Relaxed structures from a DFT study of the gas-phase reaction MoH2Cp2 + SiCl(OSiH3)3 → MoH2CpCl + Si(OSiH3)3(cyclo[CHCHCHCHCH]); second reactant: a molecular model of a chloride, surface modeled: silica

They can include metastable forms and fragments. Learned potentials proposed many of the starting structures.

The reactants' complex (10 C, 1 Cl, 21 H, 1 Mo, 3 O and 4 Si atoms, singlet), relaxed in ωB97X-D3(BJ):
40
pbc="F F F"
Mo 1.256 -0.791 -1.067
C 1.171 -2.888 -0.223
H 1.607 -3.178 0.731
C 1.814 -2.897 -1.506
H 2.841 -3.2 -1.698
C 0.862 -2.494 -2.501
H 1.025 -2.433 -3.575
C -0.368 -2.251 -1.824
H -1.298 -1.925 -2.286
C -0.18 -2.492 -0.438
H -0.941 -2.377 0.33
C 3.426 -0.341 -1.266
H 4.162 -1.112 -1.484
C 3.022 0.081 0.044
H 3.389 -0.3 0.995
C 2.094 1.148 -0.13
H 1.583 1.69 0.663
C 1.923 1.378 -1.52
H 1.268 2.126 -1.96
C 2.738 0.457 -2.239
H 2.851 0.412 -3.321
H 0.026 0.048 -1.82
H 0.271 -0.295 0.182
Si -4.138 2.196 3.252
H -4.337 3.514 3.9
H -3.766 1.183 4.273
H -5.387 1.775 2.572
O -2.925 2.357 2.151
Si -1.914 1.359 1.382
Cl -2.932 -0.399 1.068
O -0.628 1.069 2.301
Si 0.235 -0.144 3.002
H 1.673 0.057 2.722
H -0.215 -1.476 2.539
H 0.019 -0.05 4.47
O -1.497 2.005 -0.027
Si -2.052 2.023 -1.578
H -2.488 0.677 -2.011
H -0.976 2.539 -2.454
H -3.213 2.949 -1.648
